Relaxed crystal structures

NaLiTiO3 (C2/c), relaxed in r2SCAN:
{"group": "C2/c", "cell": {"a": 5.267, "b": 10.001, "c": 5.252, "beta": 102.19}, "sites": [["Na", "4e", 0, 0.2353, 0.25], ["Li", "4e", 0, 0.9297, 0.25], ["Ti", "4e", 0, 0.5612, 0.25], ["O", "4e", 0, 0.7374, 0.25], ["O", "8f", 0.2359, 0.4648, 0.5065]]}

LiBe2BO4 (Pc), relaxed in r2SCAN:
{"group": "Pn", "cell": {"a": 5.391, "b": 4.734, "c": 4.377, "beta": 89.86}, "sites": [["B", "2a", 0, 0.8354, 0], ["Li", "2a", 0.2471, 0.3362, -0.0118], ["Be", "2a", 0.4994, 0.848, -0.0021], ["Be", "2a", 0.7502, 0.3195, -0.003], ["O", "2a", 0.0204, 0.8437, 0.3364], ["O", "2a", 0.2685, 0.3365, 0.4212], ["O", "2a", 0.2319, 0.7107, 0.8704], ["O", "2a", 0.9777, 0.1236, 0.8711]]}

LiBeBO3 (Cc), relaxed in r2SCAN:
{"group": "Cc", "cell": {"a": 8.274, "b": 4.806, "c": 4.289, "beta": 89.88}, "sites": [["B", "4a", 0, 0.1589, 0.5], ["Li", "4a", 0.1674, 0.3342, 0.9823], ["Be", "4a", 0.8377, 0.3421, 0.0116], ["O", "4a", 0.9733, 0.1238, 0.851], ["O", "4a", 0.1585, 0.2655, 0.4373], ["O", "4a", 0.8725, 0.3441, 0.3838]]}
